Relaxed structures from a DFT study of a free-standing 0.4 nm thick (010) film of Ru2Si (Pnma); 2 atomic layers

They can include metastable forms, forms that only their symmetry keeps from distorting, and reference structures, such as a clean host or a free molecule. Many lattices were held, and may come from another functional.

A film (8 Ru and 4 Si atoms), relaxed in PBEsol:
12
Lattice="5.2693 0 0 0 7.3983 0 0 0 17" pbc="T T F"
Ru 1.316 0.596 7.325
Ru 3.95 3.103 7.325
Si 3.961 0.336 7.527
Si 1.326 3.363 7.527
Ru 0.001 5.542 7.731
Ru 2.636 5.555 7.731
Ru 2.633 1.843 9.269
Ru 5.268 1.856 9.269
Si 3.943 4.036 9.473
Si 1.309 7.062 9.473
Ru 1.319 4.295 9.675
Ru 3.954 6.802 9.675

A film (8 Ru and 4 Si atoms), relaxed in r2SCAN:
12
Lattice="5.2693 0 0 0 7.3983 0 0 0 17" pbc="T T F"
Ru 1.317 0.639 7.319
Ru 3.952 3.06 7.319
Si 3.952 0.337 7.543
Si 1.317 3.363 7.543
Ru 0 5.549 7.702
Ru 2.635 5.549 7.702
Ru 0 1.85 9.298
Ru 2.635 1.849 9.298
Si 3.952 4.036 9.457
Si 1.318 7.062 9.457
Ru 1.318 4.338 9.681
Ru 3.952 6.759 9.681
